Relaxed structures: P3121 BaZnO2(0001) on Fd-3m ZnGa2O4(111)

2 cells of BaZnO2(0001) on 2 of ZnGa2O4(111), with [11-20] along [1-10]; the film is strained by +0.4% and +0.4% in the plane and −0.3% along its normal. The learned potential PET-MAD placed the film on the substrate, for up to three pairs of terminations. DFT then relaxed up to 6 Å on each side of the interface, with the rest of the substrate held and the rest of the film rigid, and the same atoms of each slab alone.

The interface (18 Ba, 32 Ga, 100 O and 34 Zn atoms), relaxed in r2SCAN+rVV10:
184
Lattice="-2.9424 5.0964 0 -8.8272 -5.0964 0 0 0 51.84" pbc="T T F"
Ga -5.886 3.393 6.621
Zn -5.973 -3.449 7.322
Zn -2.861 1.744 7.355
O -2.982 -0.127 7.466
O -7.248 2.604 7.483
O -4.54 2.577 7.474
O -7.443 -2.467 7.64
O -8.798 -0.116 7.642
O -10.18 -2.481 7.684
O -5.845 0.022 7.79
O -0.044 -0.025 7.774
Ga -8.789 -3.37 8.633
Ga -7.383 -0.867 8.614
Ga -10.254 -0.83 8.631
Ga -4.491 -0.826 8.818
Ga -5.906 1.618 8.818
Ga -4.317 4.302 8.846
O -2.935 -1.694 9.665
O -8.808 -1.688 9.771
O -7.503 -4.332 9.91
O -5.855 -1.556 9.947
O -7.217 0.804 9.948
O -4.504 0.796 9.925
O -1.366 0.766 9.949
O -2.961 3.531 9.95
Zn -5.932 -3.425 10.576
Zn -2.898 1.725 10.612
Ga -8.792 -5.076 11.152
Ga -5.921 -0.02 11.179
Zn -8.835 -1.703 11.7
Zn -2.934 -1.694 11.758
O -8.827 -3.553 12.428
O -10.433 -0.772 12.428
O -7.222 -0.772 12.428
O -4.548 -0.772 12.428
O -1.337 -0.772 12.428
O -5.885 1.544 12.428
O -5.885 -3.398 12.538
O -2.942 1.699 12.538
Ga -7.356 -4.247 13.575
Ga -5.885 -1.699 13.575
Ga -7.356 0.849 13.575
Ga -4.414 0.849 13.575
Ga -1.471 0.849 13.575
Ga -2.942 3.398 13.575
O -5.885 0 14.611
O 0 0 14.611
O -7.222 -2.626 14.721
O -4.548 -2.626 14.721
O -8.827 0.155 14.721
O -2.942 0.155 14.721
O -4.279 2.471 14.721
O -1.606 2.471 14.721
Zn -8.827 -1.699 15.377
Zn -2.942 -1.699 15.377
Ga -5.885 -3.398 15.977
Ga -2.942 1.699 15.977
Zn -5.885 0 16.578
Zn 0 0 16.578
O -7.222 -4.169 17.233
O -5.885 -1.854 17.233
O -7.49 0.927 17.233
O -4.279 0.927 17.233
O -1.605 0.927 17.233
O -2.942 3.243 17.233
O -8.827 -1.699 17.343
O -2.942 -1.699 17.343
Ga -7.356 -2.548 18.38
Ga -4.414 -2.548 18.38
Ga -8.827 0 18.38
Ga -2.942 0 18.38
Ga -4.414 2.548 18.38
Ga -1.471 2.548 18.38
O -5.885 -3.398 19.416
O -2.942 1.699 19.416
O -8.827 -3.243 19.526
O -10.164 -0.927 19.526
O -7.49 -0.927 19.526
O -4.279 -0.927 19.526
O -1.605 -0.927 19.526
O -5.885 1.854 19.526
Zn -8.821 -5.094 20.198
Zn -5.895 -0.006 20.187
Ga -8.824 -1.698 20.797
Ga -2.947 -1.697 20.791
Zn -8.824 1.691 21.333
Zn -2.955 1.692 21.314
O -7.475 -2.483 22.02
O -8.826 -0.148 22.029
O -4.546 2.629 22.048
O -10.202 -2.504 22.059
O -2.932 -0.149 22.062
O -5.91 -0.022 22.143
O -7.222 2.625 22.078
O -11.763 -0.01 22.161
Ga -8.803 -3.389 23.232
Ga -10.271 -0.855 23.246
Ga -4.463 -0.825 23.219
Ga -5.881 1.649 23.203
Ga -4.365 4.257 23.182
Ga -7.37 -0.876 23.26
Zn -2.886 1.68 24.018
O -8.833 -1.717 24.179
O -2.929 -1.678 24.223
O -4.506 0.807 24.241
Zn -8.82 1.687 24.156
O -10.423 0.775 24.282
O -7.214 0.765 24.33
O -5.88 -1.554 24.353
O -1.309 0.74 24.387
O -2.959 3.526 24.363
Zn -2.932 5.066 25.75
Zn -6.152 0.013 25.989
Ga -3.014 -1.649 26.068
O -4.421 -0.685 26.803
O -5.926 1.794 26.838
O -1.705 -0.778 27.149
O -10.592 0.025 27.183
Ba -3.168 1.917 27.164
Ba -5.917 -3.049 27.309
O -7.373 -0.853 27.441
Zn -9.172 -1.006 28.088
Zn -3.313 -0.948 28.48
O -10.149 -2.391 29.045
Ba -8.96 -4.781 29.354
O -4.258 -2.281 29.387
Ba -6.156 0.379 29.384
O -3.445 0.662 29.562
O -9.253 0.54 29.666
Zn -2.587 2.117 30.511
Zn -5.638 -3.037 30.606
O -6.434 -1.509 31.401
O -3.491 3.587 31.401
Ba -9.041 -1.256 31.65
Ba -3.157 -1.256 31.65
O -7.208 1.426 31.92
O -1.323 1.426 31.92
Zn -6.306 -0.031 32.778
Zn -0.421 -0.031 32.778
O -10.451 -0.061 33.588
O -4.566 -0.061 33.588
Ba -5.988 -2.994 33.885
Ba -3.046 2.102 33.885
O -7.51 -0.827 34.188
O -1.625 -0.827 34.188
Zn -9.248 -0.86 34.998
Zn -3.363 -0.86 34.998
O -10.154 -2.319 35.849
O -4.269 -2.319 35.849
Ba -6.099 0.365 36.129
Ba -0.214 0.365 36.129
O -9.376 0.613 36.379
O -3.492 0.613 36.379
Zn -5.589 -2.995 37.228
Zn -2.646 2.102 37.228
O -6.434 -1.509 38.083
O -3.491 3.587 38.083
Ba -9.041 -1.256 38.332
Ba -3.157 -1.256 38.332
O -7.208 1.426 38.602
O -1.323 1.426 38.602
Zn -6.306 -0.031 39.459
Zn -0.421 -0.031 39.459
O -4.6 -0.111 40.296
O -10.477 -0.042 40.312
Ba -6.044 -2.995 40.466
Ba -3.064 2.047 40.591
O -1.686 -0.911 40.765
O -7.545 -0.798 40.85
Zn -3.362 -1.007 41.699
Zn -9.256 -0.842 41.711
O -4.397 -2.443 42.474
O -10.124 -2.322 42.55
Ba -0.323 0.224 42.841
Ba -6.038 0.405 42.779
O -3.4 0.47 42.997
O -9.314 0.477 43.285
Zn -5.887 -2.859 43.678
Zn -2.723 2.1 43.876
O -4.123 3.288 44.163
O -6.56 -1.433 44.589
Ba -9.001 -1.551 44.967
O -1.461 1.342 45.123
Ba -2.931 -0.708 45.217

The strained slab of P3121 BaZnO2(0001) alone (18 Ba, 36 O and 18 Zn atoms), relaxed in r2SCAN+rVV10:
72
Lattice="-2.9424 5.0964 0 -8.8272 -5.0964 0 0 0 32" pbc="T T F"
O -4.316 -0.932 6.61
O -9.992 -0.306 6.682
Zn -6.006 -0.209 6.761
Zn -2.873 4.573 6.832
Ba -5.699 -3.238 7.323
O -5.804 1.566 7.259
Ba -3.219 1.361 7.399
O -1.463 -0.727 7.667
O -7.292 -1.177 7.767
Zn -3.158 -1.744 7.95
Zn -9.117 -1.095 8.355
O -10.178 -2.392 9.262
O -4.258 -2.283 9.471
O -9.317 0.513 9.731
Ba -9.021 -4.723 9.805
Ba -6.018 0.296 9.77
O -3.475 0.609 9.82
Zn -5.62 -3.051 10.669
Zn -2.702 2.095 10.657
O -6.468 -1.547 11.569
O -3.526 3.549 11.569
Ba -9.076 -1.294 11.819
Ba -3.191 -1.294 11.819
O -7.242 1.388 12.088
O -1.358 1.388 12.088
Zn -6.341 -0.069 12.946
Zn -0.456 -0.069 12.946
O -10.486 -0.099 13.756
O -4.601 -0.099 13.756
Ba -6.023 -3.032 14.053
Ba -3.08 2.065 14.053
O -7.545 -0.865 14.356
O -1.66 -0.865 14.356
Zn -9.283 -0.898 15.167
Zn -3.398 -0.898 15.167
O -10.189 -2.357 16.017
O -4.304 -2.357 16.017
Ba -6.134 0.328 16.297
Ba -0.249 0.328 16.297
O -9.411 0.575 16.547
O -3.526 0.575 16.547
Zn -5.623 -3.032 17.396
Zn -2.681 2.064 17.396
O -6.468 -1.547 18.251
O -3.526 3.549 18.251
Ba -9.076 -1.294 18.5
Ba -3.191 -1.294 18.5
O -7.242 1.388 18.77
O -1.358 1.388 18.77
Zn -6.341 -0.069 19.628
Zn -0.456 -0.069 19.628
O -10.512 -0.079 20.481
O -4.634 -0.149 20.464
Ba -6.079 -3.033 20.634
Ba -3.098 2.009 20.759
O -1.721 -0.949 20.934
O -7.58 -0.836 21.018
Zn -3.397 -1.045 21.868
Zn -9.291 -0.88 21.879
O -4.431 -2.481 22.642
O -10.159 -2.36 22.719
Ba -6.072 0.367 22.947
Ba -0.357 0.186 23.01
O -3.435 0.432 23.165
O -9.348 0.44 23.453
Zn -5.921 -2.897 23.846
Zn -2.758 2.062 24.044
O -4.158 3.25 24.331
O -6.594 -1.47 24.757
Ba -9.036 -1.589 25.135
O -1.495 1.304 25.292
Ba -2.966 -0.746 25.385

The interface (18 Ba, 32 Ga, 100 O and 34 Zn atoms), relaxed in r2SCAN+rVV10:
184
Lattice="-2.9424 5.0964 0 -8.8272 -5.0964 0 0 0 51.84" pbc="T T F"
Ga -5.886 3.393 6.586
Zn -5.973 -3.449 7.286
Zn -2.861 1.744 7.32
O -2.982 -0.127 7.43
O -7.248 2.604 7.448
O -4.54 2.577 7.439
O -10.18 -2.481 7.648
O -7.443 -2.467 7.605
O -8.798 -0.116 7.606
O -0.044 -0.025 7.738
O -5.845 0.022 7.755
Ga -8.789 -3.37 8.597
Ga -7.383 -0.867 8.579
Ga -10.254 -0.83 8.595
Ga -4.491 -0.826 8.782
Ga -5.906 1.618 8.782
Ga -4.317 4.302 8.811
O -2.935 -1.694 9.629
O -8.808 -1.688 9.736
O -7.503 -4.332 9.874
O -5.855 -1.556 9.911
O -7.217 0.804 9.913
O -4.504 0.796 9.889
O -1.366 0.766 9.914
O -2.961 3.531 9.915
Zn -5.932 -3.425 10.541
Zn -2.898 1.725 10.576
Ga -8.792 -5.076 11.117
Ga -5.921 -0.02 11.143
Zn -8.835 -1.703 11.664
Zn -2.934 -1.694 11.722
O -8.827 -3.553 12.393
O -10.433 -0.772 12.393
O -7.222 -0.772 12.393
O -4.548 -0.772 12.393
O -1.337 -0.772 12.393
O -5.885 1.544 12.393
O -5.885 -3.398 12.503
O -2.942 1.699 12.503
Ga -7.356 -4.247 13.539
Ga -5.885 -1.699 13.539
Ga -7.356 0.849 13.539
Ga -4.414 0.849 13.539
Ga -1.471 0.849 13.539
Ga -2.942 3.398 13.539
O -5.885 0 14.576
O 0 0 14.576
O -7.222 -2.626 14.686
O -4.548 -2.626 14.686
O -8.827 0.155 14.686
O -2.942 0.155 14.686
O -4.279 2.471 14.686
O -1.606 2.471 14.686
Zn -8.827 -1.699 15.341
Zn -2.942 -1.699 15.341
Ga -5.885 -3.398 15.942
Ga -2.942 1.699 15.942
Zn -5.885 0 16.542
Zn 0 0 16.542
O -7.222 -4.169 17.198
O -5.885 -1.854 17.198
O -7.49 0.927 17.198
O -4.279 0.927 17.198
O -1.605 0.927 17.198
O -2.942 3.243 17.198
O -8.827 -1.699 17.308
O -2.942 -1.699 17.308
Ga -7.356 -2.548 18.344
Ga -4.414 -2.548 18.344
Ga -8.827 0 18.344
Ga -2.942 0 18.344
Ga -4.414 2.548 18.344
Ga -1.471 2.548 18.344
O -5.885 -3.398 19.381
O -2.942 1.699 19.381
O -8.827 -3.243 19.491
O -10.164 -0.927 19.491
O -7.49 -0.927 19.491
O -4.279 -0.927 19.491
O -1.605 -0.927 19.491
O -5.885 1.854 19.491
Zn -5.888 -0.004 20.116
Zn -8.822 -5.094 20.182
Ga -5.85 3.408 20.733
Ga -8.87 -1.704 20.752
Zn -8.851 1.668 21.333
Zn -2.909 1.717 21.355
O -10.151 -2.47 22.033
O -7.496 -2.482 21.958
O -8.84 -0.162 21.991
O -2.923 -0.153 22.008
O -7.222 2.6 21.954
O -4.543 2.612 21.993
O -5.863 -0.02 22.119
O -2.939 5.078 22.144
Ga -7.406 -0.891 23.045
Ga -4.37 -0.886 23.061
Ga -5.871 1.706 23.061
Ga -8.816 -3.436 23.153
Ga -10.33 -0.851 23.31
Ga -4.372 4.266 23.255
O -5.922 3.369 24.144
O -8.78 -1.684 24.197
O -5.861 -1.655 24.223
O -7.43 -4.261 24.27
O -7.186 0.738 24.259
O -1.315 0.788 24.346
O -2.982 3.486 24.295
O -4.553 0.743 24.375
Zn -2.872 1.691 24.818
Zn -8.772 1.584 24.962
Ga -5.918 -0.192 25.292
Ba -8.656 -3.031 26.356
Ba -5.403 2.687 26.491
O -5.936 -3.22 26.914
O -2.861 2.054 26.923
O -6.087 0.174 26.998
Zn -7.907 0.513 27.837
Zn -2.449 0.653 28.007
O -8.677 -1.138 28.531
O -2.876 -1.014 28.649
Ba -5.607 -1.457 28.901
Ba -2.488 3.848 28.914
O -0.78 1.05 29.042
O -6.907 1.218 29.422
Zn -8.656 -2.585 29.901
Zn -5.769 2.574 30.059
O -4.007 2.626 30.806
O -7.03 -2.57 30.928
Ba -8.427 0.367 31.213
Ba -2.467 0.451 31.187
O -9.955 -1.823 31.303
O -3.986 -1.617 31.489
Zn -5.744 -1.696 32.24
Zn -2.801 3.4 32.24
O -6.607 -0.222 33.095
O -0.723 -0.222 33.095
Ba -8.465 -2.933 33.345
Ba -5.523 2.163 33.345
O -5.82 -3.18 33.614
O -2.878 1.916 33.614
Zn -7.951 0.407 34.472
Zn -2.066 0.407 34.472
O -8.796 -1.115 35.282
O -2.911 -1.115 35.282
Ba -5.544 -1.35 35.579
Ba -2.602 3.747 35.579
O -6.66 1.051 35.882
O -0.775 1.051 35.882
Zn -8.705 -2.556 36.693
Zn -5.763 2.54 36.693
O -6.988 -2.501 37.544
O -4.046 2.595 37.544
Ba -8.398 0.426 37.823
Ba -2.513 0.426 37.823
O -9.916 -1.709 38.073
O -4.031 -1.709 38.073
Zn -5.744 -1.696 38.922
Zn -2.801 3.4 38.922
O -6.607 -0.222 39.777
O -0.723 -0.222 39.777
Ba -8.465 -2.933 40.026
Ba -5.523 2.163 40.026
O -5.82 -3.18 40.296
O -2.878 1.916 40.296
Zn -2.04 0.413 41.2
Zn -7.947 0.46 41.215
O -8.763 -1.007 42.027
Ba -5.432 -1.256 42.068
O -2.793 -1.127 42.118
Ba -2.449 3.765 42.105
O -9.506 -3.918 42.393
O -6.597 1.07 42.594
Zn -5.551 2.377 43.506
Zn -8.421 -3.382 43.925
O -3.728 2.267 44.094
O -6.729 -2.378 44.204
Ba -8.492 -0.284 44.477
Ba -2.117 0.222 44.549
O -11.075 -0.065 44.634
Zn -5.193 -2.165 45.028
O -3.489 -1.909 45.145
Zn -2.453 3.245 45.1
O -9.581 -2.555 45.247

The strained slab of P3121 BaZnO2(0001) alone (18 Ba, 36 O and 18 Zn atoms), relaxed in r2SCAN+rVV10:
72
Lattice="-2.9424 5.0964 0 -8.8272 -5.0964 0 0 0 32" pbc="T T F"
Ba -8.271 -2.395 6.641
O -6.764 -0.345 6.699
Ba -5.484 1.86 6.883
O -3.01 2.014 7.216
O -6.524 -3.5 7.698
Zn -8.045 0.421 7.942
Zn -2.373 0.564 8.128
O -2.863 -1.193 8.532
O -8.704 -1.211 8.833
Ba -5.637 -1.456 8.994
Ba -2.516 3.842 9.068
O -6.593 1.096 9.258
O -0.894 0.986 9.351
Zn -8.673 -2.686 10.13
Zn -5.736 2.58 10.113
O -4.025 2.618 10.974
O -6.998 -2.589 11.069
Ba -8.362 0.381 11.236
Ba -2.523 0.425 11.365
O -9.914 -1.771 11.518
O -4.02 -1.726 11.501
Zn -5.74 -1.703 12.371
Zn -2.797 3.393 12.371
O -6.604 -0.229 13.225
O -0.719 -0.229 13.225
Ba -8.461 -2.94 13.475
Ba -5.519 2.156 13.475
O -5.816 -3.187 13.745
O -2.874 1.909 13.745
Zn -7.947 0.4 14.602
Zn -2.063 0.4 14.602
O -8.792 -1.122 15.413
O -2.907 -1.122 15.413
Ba -5.54 -1.357 15.71
Ba -2.598 3.74 15.71
O -6.656 1.044 16.012
O -0.771 1.044 16.012
Zn -8.701 -2.563 16.823
Zn -5.759 2.533 16.823
O -6.985 -2.508 17.674
O -4.042 2.588 17.674
Ba -8.394 0.419 17.953
Ba -2.51 0.419 17.953
O -9.912 -1.716 18.203
O -4.027 -1.716 18.203
Zn -5.74 -1.703 19.052
Zn -2.797 3.393 19.052
O -6.604 -0.229 19.907
O -0.719 -0.229 19.907
Ba -8.461 -2.94 20.157
Ba -5.519 2.156 20.157
O -5.816 -3.187 20.426
O -2.874 1.909 20.426
Zn -2.036 0.406 21.331
Zn -7.943 0.453 21.345
Ba -5.428 -1.263 22.199
O -2.789 -1.135 22.248
O -8.759 -1.014 22.157
Ba -2.445 3.758 22.235
O -0.675 1.171 22.524
O -6.594 1.063 22.725
Zn -5.547 2.369 23.636
Zn -8.417 -3.389 24.056
O -3.724 2.26 24.224
O -6.725 -2.385 24.335
Ba -8.488 -0.291 24.608
Ba -2.113 0.215 24.68
O -11.071 -0.072 24.765
Zn -5.189 -2.172 25.158
Zn -2.45 3.238 25.23
O -3.485 -1.916 25.275
O -9.577 -2.562 25.377

The interface (18 Ba, 32 Ga, 100 O and 34 Zn atoms), relaxed in r2SCAN+rVV10:
184
Lattice="-2.9424 5.0964 0 -8.8272 -5.0964 0 0 0 53.76" pbc="T T F"
Ga -5.886 3.393 7.165
Zn -5.973 -3.449 7.865
Zn -2.861 1.744 7.899
O -2.982 -0.127 8.01
O -7.248 2.604 8.027
O -4.54 2.577 8.018
O -10.18 -2.481 8.228
O -7.443 -2.467 8.184
O -8.798 -0.116 8.186
O -5.845 0.022 8.334
O -0.044 -0.025 8.318
Ga -8.789 -3.37 9.177
Ga -7.383 -0.867 9.158
Ga -10.254 -0.83 9.174
Ga -4.491 -0.826 9.361
Ga -5.906 1.618 9.362
Ga -4.317 4.302 9.39
O -2.935 -1.694 10.209
O -8.808 -1.688 10.315
O -7.503 -4.332 10.454
O -5.855 -1.556 10.491
O -7.217 0.804 10.492
O -4.504 0.796 10.469
O -1.366 0.766 10.493
O -2.961 3.531 10.494
Zn -5.932 -3.425 11.12
Zn -2.898 1.725 11.155
Ga -8.792 -5.076 11.696
Ga -5.921 -0.02 11.722
Zn -8.835 -1.703 12.243
Zn -2.934 -1.694 12.302
O -8.827 -3.553 12.972
O -10.433 -0.772 12.972
O -7.222 -0.772 12.972
O -4.548 -0.772 12.972
O -1.337 -0.772 12.972
O -5.885 1.544 12.972
O -5.885 -3.398 13.082
O -2.942 1.699 13.082
Ga -7.356 -4.247 14.119
Ga -5.885 -1.699 14.119
Ga -7.356 0.849 14.119
Ga -4.414 0.849 14.119
Ga -1.471 0.849 14.119
Ga -2.942 3.398 14.119
O -5.885 0 15.155
O 0 0 15.155
O -7.222 -2.626 15.265
O -4.548 -2.626 15.265
O -8.827 0.155 15.265
O -2.942 0.155 15.265
O -4.279 2.471 15.265
O -1.606 2.471 15.265
Zn -8.827 -1.699 15.92
Zn -2.942 -1.699 15.92
Ga -5.885 -3.398 16.521
Ga -2.942 1.699 16.521
Zn -5.885 0 17.122
Zn 0 0 17.122
O -7.222 -4.169 17.777
O -5.885 -1.854 17.777
O -7.49 0.927 17.777
O -4.279 0.927 17.777
O -1.605 0.927 17.777
O -2.942 3.243 17.777
O -8.827 -1.699 17.887
O -2.942 -1.699 17.887
Ga -7.356 -2.548 18.924
Ga -4.414 -2.548 18.924
Ga -8.827 0 18.924
Ga -2.942 0 18.924
Ga -4.414 2.548 18.924
Ga -1.471 2.548 18.924
O -5.885 -3.398 19.96
O -2.942 1.699 19.96
O -8.827 -3.243 20.07
O -10.164 -0.927 20.07
O -7.49 -0.927 20.07
O -4.279 -0.927 20.07
O -1.605 -0.927 20.07
O -5.885 1.854 20.07
Zn -0.005 0.004 20.721
Zn -5.889 0.006 20.763
Ga -8.807 -1.722 21.308
Ga -2.938 -1.691 21.332
Zn -5.919 -3.382 21.914
Zn -2.946 1.723 21.925
O -10.137 -2.485 22.531
O -8.803 -0.144 22.516
O -4.316 -2.468 22.608
O -7.48 -2.429 22.576
O -2.966 -0.132 22.609
O -4.586 2.608 22.567
O -0.061 0.034 22.662
O -5.889 0.035 22.781
Ga -10.327 -0.834 23.578
Ga -7.428 -0.852 23.716
Ga -4.381 -0.854 23.739
Ga -8.858 -3.388 23.808
Ga -1.472 -0.84 23.803
Ga -5.889 1.756 23.754
O -10.325 0.813 24.636
O -2.917 3.409 24.62
O -8.861 -1.653 24.768
O -2.962 -1.703 24.782
O -5.892 -1.499 24.918
O -1.278 0.71 24.967
O -7.225 0.769 24.999
O -4.571 0.761 25.058
Zn -5.917 -3.345 25.346
Zn -2.873 1.658 25.326
Ga -5.911 -0.052 26.058
Ba -10.893 -0.562 26.619
O -6.199 -3.229 27.292
O -2.838 2.154 27.325
O -6.28 0.053 27.892
Zn -2.325 0.499 27.869
Zn -8.096 0.565 27.95
Ba -4.907 2.459 28.647
O -0.667 0.077 28.662
Ba -8.058 -2.72 28.784
O -3.464 -0.542 29.062
O -9.255 -0.469 29.188
Zn -5.237 -0.665 29.672
Zn -11.073 -0.634 29.904
O -6.243 -1.94 30.681
O -3.156 3.032 30.794
Ba -2.108 0.625 31.036
Ba -8.001 0.71 31.144
O -5.404 0.919 31.069
O -8.284 -4.219 31.258
Zn -4.582 2.384 32.04
Zn -7.539 -2.675 32.065
O -8.38 -1.21 32.943
O -2.495 -1.21 32.943
Ba -10.988 -0.957 33.193
Ba -5.103 -0.957 33.193
O -6.212 -3.371 33.462
O -3.27 1.726 33.462
Zn -8.252 0.268 34.32
Zn -2.368 0.268 34.32
O -6.513 0.239 35.131
O -0.628 0.239 35.131
Ba -7.935 -2.694 35.427
Ba -4.992 2.402 35.427
O -9.457 -0.528 35.73
O -3.572 -0.528 35.73
Zn -11.195 -0.56 36.541
Zn -5.31 -0.56 36.541
O -6.216 -2.019 37.392
O -3.274 3.077 37.392
Ba -8.046 0.665 37.671
Ba -2.161 0.665 37.671
O -8.38 -4.184 37.921
O -5.438 0.912 37.921
Zn -7.535 -2.695 38.77
Zn -4.593 2.402 38.77
O -8.38 -1.21 39.625
O -2.495 -1.21 39.625
Ba -10.988 -0.957 39.874
Ba -5.103 -0.957 39.874
O -6.212 -3.371 40.144
O -3.27 1.726 40.144
Zn -8.252 0.268 41.002
Zn -2.368 0.268 41.002
O -0.639 0.256 41.797
O -6.558 0.175 41.879
Ba -5.071 2.369 42.008
Ba -7.935 -2.709 42.082
O -9.519 -0.564 42.39
O -3.604 -0.521 42.358
Zn -11.245 -0.571 43.274
Zn -5.281 -0.603 43.271
O -3.417 3.049 43.971
O -6.086 -2.079 44.162
Ba -8.13 0.618 44.333
Ba -2.19 0.721 44.358
O -8.364 -4.044 44.462
O -5.34 0.893 44.67
Zn -4.921 2.68 45.142
Zn -7.881 -2.539 45.333
O -2.98 -1.147 45.942
O -7.833 -1.023 46.267
Ba -5.326 -0.804 46.54

The strained slab of P3121 BaZnO2(0001) alone (18 Ba, 36 O and 18 Zn atoms), relaxed in r2SCAN+rVV10:
72
Lattice="-2.9424 5.0964 0 -8.8272 -5.0964 0 0 0 33.6" pbc="T T F"
Ba -11.026 -0.663 6.783
O -6.623 -3.708 7.057
O -3.088 2.236 7.393
Zn -8.234 0.656 7.995
Zn -2.454 0.742 8.191
O -0.697 0.213 8.651
O -6.69 0.346 8.877
Ba -7.888 -2.626 9.016
Ba -5.084 2.487 8.994
O -9.522 -0.634 9.169
O -3.52 -0.374 9.38
Zn -11.213 -0.606 10.059
Zn -5.307 -0.516 10.057
O -6.168 -2.013 10.947
O -3.309 3.091 10.985
Ba -8.073 0.626 11.254
Ba -2.124 0.698 11.345
O -8.298 -4.189 11.437
O -5.459 0.9 11.528
Zn -7.512 -2.675 12.328
Zn -4.622 2.406 12.337
O -8.381 -1.189 13.198
O -2.497 -1.189 13.198
Ba -10.989 -0.936 13.448
Ba -5.104 -0.936 13.448
O -6.213 -3.35 13.717
O -3.271 1.746 13.717
Zn -8.254 0.289 14.575
Zn -2.369 0.289 14.575
O -6.514 0.259 15.386
O -0.629 0.26 15.386
Ba -7.936 -2.674 15.682
Ba -4.994 2.423 15.682
O -9.458 -0.507 15.985
O -3.573 -0.507 15.985
Zn -11.196 -0.539 16.796
Zn -5.311 -0.539 16.796
O -6.217 -1.998 17.647
O -3.275 3.098 17.647
Ba -8.047 0.686 17.926
Ba -2.162 0.686 17.926
O -8.382 -4.163 18.176
O -5.439 0.933 18.176
Zn -7.537 -2.674 19.025
Zn -4.594 2.422 19.025
O -8.381 -1.189 19.88
O -2.497 -1.189 19.88
Ba -10.989 -0.936 20.129
Ba -5.104 -0.936 20.129
O -6.213 -3.35 20.399
O -3.271 1.746 20.399
Zn -8.254 0.289 21.257
Zn -2.369 0.289 21.257
O -6.559 0.195 22.134
O -0.64 0.277 22.052
Ba -7.936 -2.689 22.337
Ba -5.072 2.389 22.263
O -9.52 -0.544 22.645
O -3.605 -0.5 22.613
Zn -5.282 -0.582 23.526
Zn -11.246 -0.55 23.529
O -3.418 3.07 24.226
O -6.087 -2.058 24.417
Ba -8.131 0.639 24.588
Ba -2.192 0.741 24.613
O -8.365 -4.024 24.718
O -5.341 0.913 24.925
Zn -4.923 2.701 25.397
Zn -7.882 -2.518 25.588
O -2.981 -1.126 26.197
O -7.835 -1.002 26.523
Ba -5.327 -0.783 26.795
